Relaxed structures from a DFT study of trifluoroacetylacetone (enol) adsorbed on bare TiN(100)

They can include metastable forms and reference structures, such as a clean host or a free molecule. Learned potentials proposed many of the starting structures, and made any amorphous part.

A slab (C5F3H5N52O2Ti52), relaxed in r2SCAN+rVV10 with the first 52 atoms held:
119
Lattice="10.77 0 0 0 10.77 0 0 0 27" pbc="T T F"
N 0 0 5
Ti 2.071 0.414 5
N 4.142 0.828 5
Ti 6.213 1.243 5
N 8.285 1.657 5
Ti 10.356 2.071 5
N 1.657 2.485 5
Ti 3.728 2.9 5
N 5.799 3.314 5
Ti 7.87 3.728 5
N 9.941 4.142 5
Ti 1.243 4.557 5
N 3.314 4.971 5
Ti 5.385 5.385 5
N 7.456 5.799 5
Ti 9.527 6.213 5
N 0.828 6.628 5
Ti 2.9 7.042 5
N 4.971 7.456 5
Ti 7.042 7.87 5
N 9.113 8.285 5
Ti 0.414 8.699 5
N 2.485 9.113 5
Ti 4.557 9.527 5
N 6.628 9.941 5
Ti 8.699 10.356 5
Ti 0 0 7.112
N 2.071 0.414 7.112
Ti 4.142 0.828 7.112
N 6.213 1.243 7.112
Ti 8.285 1.657 7.112
N 10.356 2.071 7.112
Ti 1.657 2.485 7.112
N 3.728 2.9 7.112
Ti 5.799 3.314 7.112
N 7.87 3.728 7.112
Ti 9.941 4.142 7.112
N 1.243 4.557 7.112
Ti 3.314 4.971 7.112
N 5.385 5.385 7.112
Ti 7.456 5.799 7.112
N 9.527 6.213 7.112
Ti 0.828 6.628 7.112
N 2.9 7.042 7.112
Ti 4.971 7.456 7.112
N 7.042 7.87 7.112
Ti 9.113 8.285 7.112
N 0.414 8.699 7.112
Ti 2.485 9.113 7.112
N 4.557 9.527 7.112
Ti 6.628 9.941 7.112
N 8.699 10.356 7.112
Ti 2.074 0.404 9.221
N 4.143 0.826 9.239
Ti 6.216 1.238 9.225
N 8.286 1.656 9.24
Ti 10.357 2.072 9.226
N 1.658 2.49 9.24
Ti 3.726 2.909 9.223
N 5.797 3.317 9.241
Ti 7.868 3.729 9.225
N 9.943 4.145 9.239
Ti 1.246 4.582 9.228
N 3.313 4.972 9.246
Ti 5.371 5.402 9.231
N 7.456 5.801 9.246
Ti 9.54 6.219 9.222
Ti 2.896 7.042 9.203
N 4.967 7.456 9.245
Ti 7.029 7.869 9.225
N 9.115 8.284 9.246
Ti 0.433 8.68 9.237
N 2.487 9.112 9.25
Ti 4.553 9.504 9.22
N 6.628 9.939 9.245
Ti 8.703 10.354 9.227
N 0.005 10.764 9.244
N 0.825 6.629 9.265
Ti 4.144 0.835 11.227
Ti 8.285 1.655 11.233
Ti 1.663 2.48 11.226
Ti 5.797 3.313 11.232
Ti 9.941 4.146 11.229
Ti 7.443 5.803 11.237
N 2.886 7.029 11.185
Ti 9.118 8.283 11.238
Ti 6.622 9.934 11.245
Ti 0.007 10.769 11.235
N 1.239 4.54 11.327
Ti 3.318 4.981 11.288
Ti 2.506 9.12 11.319
N 4.569 9.549 11.305
N 2.078 0.415 11.377
N 6.215 1.243 11.378
N 10.357 2.072 11.382
N 3.729 2.902 11.384
N 7.87 3.727 11.379
N 5.394 5.382 11.371
N 9.524 6.211 11.365
Ti 0.829 6.629 11.443
Ti 4.96 7.453 11.372
N 7.037 7.872 11.379
N 0.413 8.705 11.381
N 8.702 10.357 11.378
O 1.22 6.574 13.397
O 2.939 8.582 13.406
C 4.037 7.598 13.47
H 2.131 8.071 13.648
C 2.242 5.82 13.846
C 3.541 6.254 13.849
H 1.13 3.989 13.871
F 5.529 9.335 14.133
H 4.274 5.596 14.303
C 1.835 4.536 14.504
C 5.014 8.121 14.482
F 6.066 7.277 14.602
H 2.691 3.9 14.731
H 1.312 4.765 15.437
F 4.518 8.294 15.729

A slab (C5F3H5N52O2Ti52), relaxed in r2SCAN+rVV10 with the first 52 atoms held:
119
Lattice="10.77 0 0 0 10.77 0 0 0 27" pbc="T T F"
N 0 0 5
Ti 2.071 0.414 5
N 4.142 0.828 5
Ti 6.213 1.243 5
N 8.285 1.657 5
Ti 10.356 2.071 5
N 1.657 2.485 5
Ti 3.728 2.9 5
N 5.799 3.314 5
Ti 7.87 3.728 5
N 9.941 4.142 5
Ti 1.243 4.557 5
N 3.314 4.971 5
Ti 5.385 5.385 5
N 7.456 5.799 5
Ti 9.527 6.213 5
N 0.828 6.628 5
Ti 2.9 7.042 5
N 4.971 7.456 5
Ti 7.042 7.87 5
N 9.113 8.285 5
Ti 0.414 8.699 5
N 2.485 9.113 5
Ti 4.557 9.527 5
N 6.628 9.941 5
Ti 8.699 10.356 5
Ti 0 0 7.112
N 2.071 0.414 7.112
Ti 4.142 0.828 7.112
N 6.213 1.243 7.112
Ti 8.285 1.657 7.112
N 10.356 2.071 7.112
Ti 1.657 2.485 7.112
N 3.728 2.9 7.112
Ti 5.799 3.314 7.112
N 7.87 3.728 7.112
Ti 9.941 4.142 7.112
N 1.243 4.557 7.112
Ti 3.314 4.971 7.112
N 5.385 5.385 7.112
Ti 7.456 5.799 7.112
N 9.527 6.213 7.112
Ti 0.828 6.628 7.112
N 2.9 7.042 7.112
Ti 4.971 7.456 7.112
N 7.042 7.87 7.112
Ti 9.113 8.285 7.112
N 0.414 8.699 7.112
Ti 2.485 9.113 7.112
N 4.557 9.527 7.112
Ti 6.628 9.941 7.112
N 8.699 10.356 7.112
N 0.003 0.002 9.241
Ti 2.09 0.431 9.227
N 4.139 0.829 9.25
Ti 6.188 1.231 9.231
N 8.284 1.654 9.242
Ti 10.381 2.076 9.219
Ti 3.709 2.876 9.222
N 5.794 3.308 9.245
Ti 7.874 3.724 9.221
N 9.943 4.142 9.238
Ti 1.247 4.541 9.219
N 3.314 4.969 9.239
Ti 5.386 5.376 9.219
N 7.457 5.799 9.237
Ti 9.531 6.217 9.227
N 0.832 6.628 9.245
Ti 2.896 7.055 9.23
N 4.97 7.457 9.234
Ti 7.041 7.877 9.227
N 9.117 8.289 9.239
Ti 0.428 8.707 9.233
Ti 4.544 9.547 9.21
N 6.624 9.942 9.24
Ti 8.689 10.355 9.223
N 1.657 2.486 9.271
N 2.486 9.12 9.263
Ti 10.766 0.001 11.225
Ti 8.275 1.65 11.227
Ti 5.804 3.313 11.234
Ti 9.945 4.139 11.228
Ti 3.314 4.971 11.225
Ti 7.455 5.798 11.228
Ti 0.833 6.644 11.233
Ti 4.972 7.443 11.218
Ti 9.111 8.29 11.232
N 4.571 9.508 11.24
N 2.053 0.416 11.294
N 10.337 2.07 11.34
N 3.74 2.905 11.35
N 1.239 4.572 11.343
Ti 2.511 9.121 11.339
Ti 6.616 9.939 11.266
Ti 4.134 0.836 11.392
N 6.21 1.246 11.371
N 7.873 3.727 11.378
N 5.389 5.381 11.374
N 9.529 6.216 11.379
N 2.908 7.041 11.383
N 7.042 7.862 11.369
N 0.414 8.705 11.397
N 8.696 10.358 11.377
Ti 1.662 2.479 11.476
O 1.693 2.405 13.364
O 3.126 9.613 13.443
F 6.059 9.793 13.507
C 3.867 0.176 13.596
H 2.481 9.605 14.164
C 5.176 10.587 14.262
C 2.191 1.944 14.481
F 5.887 0.916 14.552
C 3.147 0.985 14.617
F 5.063 9.871 15.405
H 1.745 3.673 15.646
H 3.403 0.78 15.655
H 0.506 2.43 15.702
C 1.587 2.593 15.696
H 2.011 2.212 16.623

A slab (C5F3H5N52O2Ti52), relaxed in r2SCAN+rVV10 with the first 52 atoms held:
119
Lattice="10.77 0 0 0 10.77 0 0 0 27" pbc="T T F"
N 0 0 5
Ti 2.071 0.414 5
N 4.142 0.828 5
Ti 6.213 1.243 5
N 8.285 1.657 5
Ti 10.356 2.071 5
N 1.657 2.485 5
Ti 3.728 2.9 5
N 5.799 3.314 5
Ti 7.87 3.728 5
N 9.941 4.142 5
Ti 1.243 4.557 5
N 3.314 4.971 5
Ti 5.385 5.385 5
N 7.456 5.799 5
Ti 9.527 6.213 5
N 0.828 6.628 5
Ti 2.9 7.042 5
N 4.971 7.456 5
Ti 7.042 7.87 5
N 9.113 8.285 5
Ti 0.414 8.699 5
N 2.485 9.113 5
Ti 4.557 9.527 5
N 6.628 9.941 5
Ti 8.699 10.356 5
Ti 0 0 7.112
N 2.071 0.414 7.112
Ti 4.142 0.828 7.112
N 6.213 1.243 7.112
Ti 8.285 1.657 7.112
N 10.356 2.071 7.112
Ti 1.657 2.485 7.112
N 3.728 2.9 7.112
Ti 5.799 3.314 7.112
N 7.87 3.728 7.112
Ti 9.941 4.142 7.112
N 1.243 4.557 7.112
Ti 3.314 4.971 7.112
N 5.385 5.385 7.112
Ti 7.456 5.799 7.112
N 9.527 6.213 7.112
Ti 0.828 6.628 7.112
N 2.9 7.042 7.112
Ti 4.971 7.456 7.112
N 7.042 7.87 7.112
Ti 9.113 8.285 7.112
N 0.414 8.699 7.112
Ti 2.485 9.113 7.112
N 4.557 9.527 7.112
Ti 6.628 9.941 7.112
N 8.699 10.356 7.112
N 10.769 0.002 9.236
Ti 2.074 0.411 9.224
N 4.143 0.827 9.235
Ti 6.212 1.244 9.222
N 8.285 1.656 9.239
Ti 10.353 2.087 9.22
N 1.654 2.485 9.238
Ti 3.721 2.899 9.22
N 5.803 3.317 9.237
Ti 7.892 3.751 9.222
Ti 1.213 4.553 9.226
N 3.309 4.971 9.239
Ti 5.4 5.391 9.223
N 7.456 5.8 9.247
Ti 9.513 6.219 9.242
N 0.824 6.626 9.242
Ti 2.899 7.042 9.224
N 4.979 7.456 9.247
Ti 7.072 7.859 9.232
Ti 0.389 8.689 9.214
N 2.481 9.11 9.239
Ti 4.564 9.525 9.221
N 6.631 9.937 9.238
Ti 8.702 10.33 9.209
N 9.94 4.149 9.272
N 9.114 8.281 9.272
Ti 4.145 0.827 11.229
Ti 8.28 1.659 11.219
Ti 1.658 2.482 11.23
Ti 5.787 3.31 11.222
Ti 3.315 4.972 11.224
Ti 0.824 6.636 11.232
Ti 4.965 7.451 11.243
Ti 2.496 9.114 11.226
Ti 6.632 9.938 11.227
Ti 0 10.765 11.22
N 7.855 3.7 11.306
N 5.368 5.379 11.344
Ti 7.447 5.804 11.316
N 9.532 6.23 11.33
N 0.434 8.705 11.331
N 8.695 10.374 11.318
N 2.074 0.411 11.376
N 6.213 1.242 11.374
N 10.359 2.057 11.354
N 3.726 2.897 11.378
Ti 9.962 4.12 11.436
N 1.249 4.556 11.362
N 2.9 7.042 11.38
N 7.037 7.872 11.36
N 4.558 9.528 11.377
Ti 9.119 8.301 11.528
F 9.187 8.486 13.331
O 9.741 4.198 13.425
H 8.23 4.614 13.395
O 7.482 5.297 13.463
H 1.464 5.013 14.01
F 5.86 7.266 14.323
C 10.132 5.063 14.381
C 7.938 6.17 14.441
C 0.77 4.893 14.849
C 7.085 7.116 14.836
C 9.29 5.992 14.898
H 0.914 3.879 15.234
H 1.026 5.609 15.628
H 9.648 6.663 15.665
F 7.357 8.065 15.708

A slab (C5F3H5N52O2Ti52), relaxed in r2SCAN+rVV10 with the first 52 atoms held:
119
Lattice="10.77 0 0 0 10.77 0 0 0 27" pbc="T T F"
N 0 0 5
Ti 2.071 0.414 5
N 4.142 0.828 5
Ti 6.213 1.243 5
N 8.285 1.657 5
Ti 10.356 2.071 5
N 1.657 2.485 5
Ti 3.728 2.9 5
N 5.799 3.314 5
Ti 7.87 3.728 5
N 9.941 4.142 5
Ti 1.243 4.557 5
N 3.314 4.971 5
Ti 5.385 5.385 5
N 7.456 5.799 5
Ti 9.527 6.213 5
N 0.828 6.628 5
Ti 2.9 7.042 5
N 4.971 7.456 5
Ti 7.042 7.87 5
N 9.113 8.285 5
Ti 0.414 8.699 5
N 2.485 9.113 5
Ti 4.557 9.527 5
N 6.628 9.941 5
Ti 8.699 10.356 5
Ti 0 0 7.112
N 2.071 0.414 7.112
Ti 4.142 0.828 7.112
N 6.213 1.243 7.112
Ti 8.285 1.657 7.112
N 10.356 2.071 7.112
Ti 1.657 2.485 7.112
N 3.728 2.9 7.112
Ti 5.799 3.314 7.112
N 7.87 3.728 7.112
Ti 9.941 4.142 7.112
N 1.243 4.557 7.112
Ti 3.314 4.971 7.112
N 5.385 5.385 7.112
Ti 7.456 5.799 7.112
N 9.527 6.213 7.112
Ti 0.828 6.628 7.112
N 2.9 7.042 7.112
Ti 4.971 7.456 7.112
N 7.042 7.87 7.112
Ti 9.113 8.285 7.112
N 0.414 8.699 7.112
Ti 2.485 9.113 7.112
N 4.557 9.527 7.112
Ti 6.628 9.941 7.112
N 8.699 10.356 7.112
Ti 2.047 0.41 9.223
N 4.138 0.827 9.245
Ti 6.221 1.232 9.228
N 8.286 1.656 9.244
Ti 10.36 2.039 9.223
N 1.656 2.484 9.24
Ti 3.729 2.901 9.226
N 5.801 3.315 9.241
Ti 7.868 3.74 9.221
N 9.941 4.137 9.24
Ti 1.243 4.552 9.222
N 3.319 4.973 9.242
Ti 5.401 5.399 9.24
Ti 9.506 6.221 9.229
N 0.824 6.634 9.241
Ti 2.908 7.042 9.228
N 4.971 7.458 9.248
Ti 7.039 7.872 9.217
N 9.111 8.285 9.245
Ti 0.402 8.725 9.223
N 2.485 9.113 9.24
Ti 4.565 9.523 9.222
N 6.633 9.943 9.226
Ti 8.716 10.349 9.228
N 7.456 5.799 9.255
N 10.768 10.767 9.273
Ti 4.153 0.827 11.236
Ti 8.287 1.65 11.236
Ti 1.654 2.48 11.232
Ti 5.803 3.308 11.235
Ti 9.938 4.149 11.222
Ti 3.315 4.975 11.234
Ti 0.836 6.622 11.221
N 7.045 7.868 11.24
Ti 2.479 9.115 11.23
N 2.079 0.416 11.348
N 10.355 2.078 11.346
N 9.541 6.21 11.337
Ti 4.971 7.478 11.287
Ti 9.104 8.288 11.269
N 4.548 9.53 11.328
Ti 6.62 9.953 11.283
N 8.691 10.357 11.34
N 6.209 1.255 11.364
N 3.727 2.9 11.376
N 7.876 3.718 11.358
N 1.242 4.555 11.381
N 5.379 5.383 11.381
Ti 7.459 5.787 11.364
N 2.897 7.044 11.381
N 0.416 8.687 11.35
Ti 10.765 10.763 11.544
F 10.751 10.745 13.364
O 7.505 6.037 13.476
H 6.213 6.898 13.598
O 5.69 7.775 13.618
C 6.313 10.049 13.735
C 6.664 8.705 13.804
H 10.067 5.673 13.864
C 8.348 6.933 13.949
C 8.017 8.274 14.006
F 5.053 10.443 14.017
F 7.184 0.188 14.218
H 8.723 8.997 14.397
C 9.625 6.42 14.528
H 10.338 7.223 14.716
H 9.406 5.917 15.474

A slab (C5F3H5N52O2Ti52), relaxed in rev-vdW-DF2 with the first 52 atoms held:
119
Lattice="10.7851 0 0 0 10.7851 0 0 0 27.0378" pbc="T T F"
N 0 0 5.007
Ti 2.074 0.415 5.007
N 4.148 0.829 5.007
Ti 6.222 1.245 5.007
N 8.297 1.659 5.007
Ti 10.37 2.074 5.007
N 1.659 2.489 5.007
Ti 3.733 2.904 5.007
N 5.807 3.319 5.007
Ti 7.881 3.733 5.007
N 9.955 4.148 5.007
Ti 1.245 4.563 5.007
N 3.319 4.978 5.007
Ti 5.393 5.393 5.007
N 7.466 5.807 5.007
Ti 9.54 6.222 5.007
N 0.829 6.637 5.007
Ti 2.904 7.052 5.007
N 4.978 7.466 5.007
Ti 7.052 7.881 5.007
N 9.126 8.297 5.007
Ti 0.415 8.711 5.007
N 2.489 9.126 5.007
Ti 4.563 9.54 5.007
N 6.637 9.955 5.007
Ti 8.711 10.37 5.007
Ti 0 0 7.122
N 2.074 0.415 7.122
Ti 4.148 0.829 7.122
N 6.222 1.245 7.122
Ti 8.297 1.659 7.122
N 10.37 2.074 7.122
Ti 1.659 2.489 7.122
N 3.733 2.904 7.122
Ti 5.807 3.319 7.122
N 7.881 3.733 7.122
Ti 9.955 4.148 7.122
N 1.245 4.563 7.122
Ti 3.319 4.978 7.122
N 5.393 5.393 7.122
Ti 7.466 5.807 7.122
N 9.54 6.222 7.122
Ti 0.829 6.637 7.122
N 2.904 7.052 7.122
Ti 4.978 7.466 7.122
N 7.052 7.881 7.122
Ti 9.126 8.297 7.122
N 0.415 8.711 7.122
Ti 2.489 9.126 7.122
N 4.563 9.54 7.122
Ti 6.637 9.955 7.122
N 8.711 10.37 7.122
Ti 2.077 0.404 9.23
Ti 6.225 1.24 9.233
Ti 10.372 2.074 9.234
Ti 3.732 2.913 9.232
Ti 7.88 3.734 9.233
Ti 1.248 4.589 9.238
Ti 5.379 5.41 9.241
Ti 9.554 6.228 9.231
Ti 2.902 7.051 9.214
Ti 7.038 7.879 9.234
Ti 0.435 8.692 9.247
Ti 4.559 9.517 9.231
Ti 8.715 10.369 9.235
N 4.149 0.828 9.252
N 8.298 1.659 9.253
N 1.661 2.493 9.252
N 5.805 3.322 9.255
N 9.957 4.151 9.252
N 3.318 4.98 9.258
N 7.467 5.808 9.259
N 0.827 6.638 9.277
N 4.974 7.466 9.257
N 9.128 8.296 9.259
N 2.492 9.125 9.261
N 6.637 9.953 9.257
N 0.005 10.779 9.257
Ti 4.151 0.836 11.241
Ti 8.297 1.657 11.247
Ti 1.665 2.483 11.239
Ti 5.806 3.318 11.246
Ti 9.955 4.15 11.243
N 2.892 7.039 11.204
Ti 0.006 10.784 11.248
N 1.241 4.545 11.344
Ti 3.324 4.987 11.302
Ti 7.456 5.81 11.251
Ti 9.129 8.295 11.251
Ti 2.51 9.135 11.332
N 4.575 9.562 11.323
Ti 6.632 9.95 11.257
N 2.081 0.416 11.391
N 6.225 1.245 11.392
N 10.372 2.075 11.395
N 3.735 2.906 11.399
N 7.881 3.732 11.393
N 5.402 5.389 11.386
N 9.537 6.219 11.38
Ti 4.97 7.463 11.38
N 7.048 7.883 11.393
N 0.413 8.717 11.396
N 8.715 10.371 11.392
Ti 0.829 6.637 11.451
O 1.228 6.58 13.418
O 2.93 8.585 13.426
C 4.04 7.611 13.494
H 2.111 8.048 13.641
H 1.14 3.967 13.891
C 2.256 5.812 13.858
C 3.559 6.256 13.86
F 5.529 9.369 14.167
H 4.303 5.597 14.314
C 1.85 4.526 14.523
C 5.018 8.139 14.51
F 6.086 7.294 14.63
H 2.714 3.888 14.754
H 1.325 4.759 15.464
F 4.515 8.304 15.77

A slab (C5F3H5N52O2Ti52), relaxed in vdW-DF2 with the first 52 atoms held:
119
Lattice="11.0371 0 0 0 11.0371 0 0 0 27.6696" pbc="T T F"
N 0 0 5.124
Ti 2.122 0.424 5.124
N 4.245 0.849 5.124
Ti 6.367 1.274 5.124
N 8.491 1.698 5.124
Ti 10.613 2.122 5.124
N 1.698 2.547 5.124
Ti 3.821 2.972 5.124
N 5.943 3.396 5.124
Ti 8.065 3.821 5.124
N 10.188 4.245 5.124
Ti 1.274 4.67 5.124
N 3.396 5.094 5.124
Ti 5.519 5.519 5.124
N 7.641 5.943 5.124
Ti 9.763 6.367 5.124
N 0.849 6.792 5.124
Ti 2.972 7.217 5.124
N 5.094 7.641 5.124
Ti 7.217 8.065 5.124
N 9.339 8.491 5.124
Ti 0.424 8.915 5.124
N 2.547 9.339 5.124
Ti 4.67 9.763 5.124
N 6.792 10.188 5.124
Ti 8.915 10.613 5.124
Ti 0 0 7.288
N 2.122 0.424 7.288
Ti 4.245 0.849 7.288
N 6.367 1.274 7.288
Ti 8.491 1.698 7.288
N 10.613 2.122 7.288
Ti 1.698 2.547 7.288
N 3.821 2.972 7.288
Ti 5.943 3.396 7.288
N 8.065 3.821 7.288
Ti 10.188 4.245 7.288
N 1.274 4.67 7.288
Ti 3.396 5.094 7.288
N 5.519 5.519 7.288
Ti 7.641 5.943 7.288
N 9.763 6.367 7.288
Ti 0.849 6.792 7.288
N 2.972 7.217 7.288
Ti 5.094 7.641 7.288
N 7.217 8.065 7.288
Ti 9.339 8.491 7.288
N 0.424 8.915 7.288
Ti 2.547 9.339 7.288
N 4.67 9.763 7.288
Ti 6.792 10.188 7.288
N 8.915 10.613 7.288
Ti 2.126 0.406 9.446
Ti 6.373 1.266 9.449
Ti 3.819 2.98 9.445
Ti 2.964 7.219 9.45
N 4.247 0.847 9.476
N 8.492 1.698 9.479
Ti 10.612 2.126 9.45
N 1.699 2.551 9.478
N 5.941 3.401 9.481
Ti 8.064 3.823 9.452
N 10.188 4.249 9.479
Ti 1.271 4.71 9.459
N 3.395 5.094 9.476
Ti 5.503 5.547 9.46
N 7.642 5.946 9.49
Ti 9.786 6.375 9.454
N 0.845 6.794 9.498
N 5.09 7.639 9.48
Ti 7.196 8.063 9.457
N 9.341 8.489 9.489
Ti 0.45 8.884 9.466
N 2.549 9.339 9.482
Ti 4.666 9.73 9.454
N 6.793 10.184 9.482
Ti 8.918 10.61 9.453
N 0.005 11.029 9.485
Ti 0.002 0 11.515
Ti 4.251 0.862 11.505
Ti 8.49 1.696 11.516
Ti 1.703 2.533 11.503
Ti 5.945 3.396 11.513
Ti 10.19 4.251 11.513
Ti 3.404 5.087 11.541
Ti 7.623 5.948 11.523
N 2.962 7.198 11.469
Ti 9.345 8.488 11.521
Ti 6.786 10.178 11.526
N 2.128 0.426 11.648
N 6.37 1.276 11.645
N 10.614 2.123 11.648
N 3.822 2.972 11.65
N 8.066 3.82 11.648
N 1.272 4.65 11.604
N 9.766 6.367 11.642
Ti 2.566 9.361 11.601
N 4.684 9.788 11.568
N 8.918 10.615 11.647
N 5.523 5.517 11.651
Ti 5.076 7.636 11.681
N 7.208 8.067 11.654
N 0.421 8.92 11.652
Ti 0.855 6.803 11.804
O 1.261 6.753 13.738
O 3.06 8.89 13.752
C 4.148 7.836 13.869
H 2.26 8.512 14.171
C 2.306 6.064 14.295
C 3.598 6.526 14.327
H 1.291 4.157 14.351
F 5.705 9.602 14.459
H 4.316 5.894 14.837
C 5.145 8.39 14.864
C 1.892 4.791 15.009
F 6.205 7.513 15.033
H 2.754 4.225 15.365
H 1.264 5.046 15.869
F 4.647 8.641 16.135

A slab (C5F3H5N52O2Ti52), relaxed in rev-vdW-DF2 with the first 52 atoms held:
119
Lattice="10.7851 0 0 0 10.7851 0 0 0 27.0378" pbc="T T F"
N 0 0 5.007
Ti 2.074 0.415 5.007
N 4.148 0.829 5.007
Ti 6.222 1.245 5.007
N 8.297 1.659 5.007
Ti 10.37 2.074 5.007
N 1.659 2.489 5.007
Ti 3.733 2.904 5.007
N 5.807 3.319 5.007
Ti 7.881 3.733 5.007
N 9.955 4.148 5.007
Ti 1.245 4.563 5.007
N 3.319 4.978 5.007
Ti 5.393 5.393 5.007
N 7.466 5.807 5.007
Ti 9.54 6.222 5.007
N 0.829 6.637 5.007
Ti 2.904 7.052 5.007
N 4.978 7.466 5.007
Ti 7.052 7.881 5.007
N 9.126 8.297 5.007
Ti 0.415 8.711 5.007
N 2.489 9.126 5.007
Ti 4.563 9.54 5.007
N 6.637 9.955 5.007
Ti 8.711 10.37 5.007
Ti 0 0 7.122
N 2.074 0.415 7.122
Ti 4.148 0.829 7.122
N 6.222 1.245 7.122
Ti 8.297 1.659 7.122
N 10.37 2.074 7.122
Ti 1.659 2.489 7.122
N 3.733 2.904 7.122
Ti 5.807 3.319 7.122
N 7.881 3.733 7.122
Ti 9.955 4.148 7.122
N 1.245 4.563 7.122
Ti 3.319 4.978 7.122
N 5.393 5.393 7.122
Ti 7.466 5.807 7.122
N 9.54 6.222 7.122
Ti 0.829 6.637 7.122
N 2.904 7.052 7.122
Ti 4.978 7.466 7.122
N 7.052 7.881 7.122
Ti 9.126 8.297 7.122
N 0.415 8.711 7.122
Ti 2.489 9.126 7.122
N 4.563 9.54 7.122
Ti 6.637 9.955 7.122
N 8.711 10.37 7.122
Ti 2.049 0.41 9.232
Ti 6.229 1.234 9.236
Ti 10.374 2.042 9.232
Ti 3.734 2.906 9.234
Ti 7.878 3.745 9.231
Ti 1.245 4.559 9.229
Ti 5.409 5.406 9.249
Ti 9.519 6.229 9.238
Ti 2.913 7.052 9.236
Ti 7.049 7.882 9.227
Ti 0.402 8.738 9.233
Ti 4.573 9.536 9.231
N 6.642 9.957 9.238
Ti 8.728 10.364 9.238
N 4.144 0.829 9.256
N 8.298 1.659 9.257
N 1.659 2.487 9.253
N 5.809 3.319 9.255
N 9.955 4.143 9.252
N 3.323 4.98 9.255
N 7.466 5.807 9.266
N 0.826 6.643 9.253
N 4.979 7.469 9.26
N 9.123 8.296 9.257
N 2.488 9.125 9.253
N 10.783 10.782 9.287
Ti 4.156 0.829 11.247
Ti 8.298 1.654 11.249
Ti 1.658 2.486 11.246
Ti 5.81 3.313 11.249
Ti 9.954 4.154 11.235
Ti 3.32 4.982 11.248
Ti 0.836 6.632 11.234
Ti 2.484 9.126 11.243
Ti 4.978 7.487 11.3
N 7.055 7.88 11.26
Ti 9.116 8.299 11.28
N 4.554 9.543 11.344
Ti 6.628 9.969 11.293
N 2.083 0.417 11.362
N 6.218 1.256 11.378
N 10.369 2.081 11.361
N 3.732 2.905 11.39
N 7.887 3.723 11.373
N 1.244 4.561 11.394
N 5.386 5.39 11.394
Ti 7.47 5.793 11.374
N 9.555 6.22 11.354
N 2.901 7.053 11.394
N 0.416 8.699 11.365
N 8.703 10.371 11.357
Ti 10.781 10.779 11.555
F 10.771 10.76 13.388
O 7.51 6.042 13.501
H 6.229 6.887 13.617
O 5.687 7.774 13.637
C 6.659 8.715 13.827
C 6.298 10.062 13.774
H 10.088 5.678 13.902
C 8.358 6.946 13.979
C 8.019 8.29 14.032
F 5.026 10.45 14.052
F 7.168 0.197 14.265
H 8.726 9.022 14.426
C 9.638 6.434 14.564
H 10.357 7.244 14.75
H 9.417 5.934 15.521

A slab (C5F3H5N52O2Ti52), relaxed in vdW-DF2 with the first 52 atoms held:
119
Lattice="11.0371 0 0 0 11.0371 0 0 0 27.6696" pbc="T T F"
N 0 0 5.124
Ti 2.122 0.424 5.124
N 4.245 0.849 5.124
Ti 6.367 1.274 5.124
N 8.491 1.698 5.124
Ti 10.613 2.122 5.124
N 1.698 2.547 5.124
Ti 3.821 2.972 5.124
N 5.943 3.396 5.124
Ti 8.065 3.821 5.124
N 10.188 4.245 5.124
Ti 1.274 4.67 5.124
N 3.396 5.094 5.124
Ti 5.519 5.519 5.124
N 7.641 5.943 5.124
Ti 9.763 6.367 5.124
N 0.849 6.792 5.124
Ti 2.972 7.217 5.124
N 5.094 7.641 5.124
Ti 7.217 8.065 5.124
N 9.339 8.491 5.124
Ti 0.424 8.915 5.124
N 2.547 9.339 5.124
Ti 4.67 9.763 5.124
N 6.792 10.188 5.124
Ti 8.915 10.613 5.124
Ti 0 0 7.288
N 2.122 0.424 7.288
Ti 4.245 0.849 7.288
N 6.367 1.274 7.288
Ti 8.491 1.698 7.288
N 10.613 2.122 7.288
Ti 1.698 2.547 7.288
N 3.821 2.972 7.288
Ti 5.943 3.396 7.288
N 8.065 3.821 7.288
Ti 10.188 4.245 7.288
N 1.274 4.67 7.288
Ti 3.396 5.094 7.288
N 5.519 5.519 7.288
Ti 7.641 5.943 7.288
N 9.763 6.367 7.288
Ti 0.849 6.792 7.288
N 2.972 7.217 7.288
Ti 5.094 7.641 7.288
N 7.217 8.065 7.288
Ti 9.339 8.491 7.288
N 0.424 8.915 7.288
Ti 2.547 9.339 7.288
N 4.67 9.763 7.288
Ti 6.792 10.188 7.288
N 8.915 10.613 7.288
Ti 1.27 4.661 9.444
Ti 0.413 8.955 9.446
Ti 2.09 0.421 9.452
N 4.242 0.848 9.484
Ti 6.378 1.253 9.454
N 8.491 1.699 9.485
Ti 10.619 2.078 9.454
N 1.698 2.545 9.479
Ti 3.821 2.972 9.451
N 5.945 3.396 9.482
Ti 8.063 3.838 9.452
N 10.187 4.239 9.481
N 3.401 5.096 9.481
Ti 5.544 5.538 9.472
N 7.641 5.943 9.496
Ti 9.731 6.369 9.459
N 0.846 6.797 9.481
Ti 2.987 7.217 9.452
N 5.095 7.645 9.48
Ti 7.207 8.07 9.466
N 9.337 8.49 9.476
N 2.548 9.339 9.477
Ti 4.688 9.76 9.453
N 6.798 10.19 9.47
Ti 8.93 10.609 9.458
N 11.034 11.035 9.494
Ti 4.255 0.847 11.518
Ti 8.496 1.694 11.519
Ti 1.696 2.539 11.514
Ti 5.944 3.384 11.516
Ti 10.186 4.257 11.505
Ti 3.399 5.094 11.514
Ti 0.862 6.784 11.498
N 7.229 8.069 11.535
Ti 9.348 8.495 11.515
Ti 2.534 9.344 11.507
N 2.126 0.427 11.617
N 6.362 1.285 11.634
N 10.613 2.125 11.619
N 3.818 2.971 11.643
N 8.071 3.809 11.627
N 1.272 4.669 11.646
N 5.507 5.513 11.648
N 9.781 6.369 11.625
N 2.966 7.218 11.647
Ti 5.08 7.667 11.565
N 0.427 8.909 11.615
N 4.655 9.765 11.588
Ti 6.786 10.208 11.614
N 8.913 10.611 11.618
Ti 7.637 5.923 11.679
Ti 11.032 11.032 11.879
F 11.031 11.012 13.727
O 7.641 6.078 13.842
H 6.14 6.98 13.997
O 5.71 7.883 13.96
C 6.437 10.155 14.055
C 6.723 8.774 14.282
H 10.228 5.854 14.407
F 5.138 10.586 14.373
C 8.386 6.949 14.502
C 8.005 8.288 14.643
F 7.327 11.035 14.675
C 9.647 6.42 15.142
H 8.685 8.992 15.103
H 10.263 7.217 15.558
H 9.378 5.724 15.942
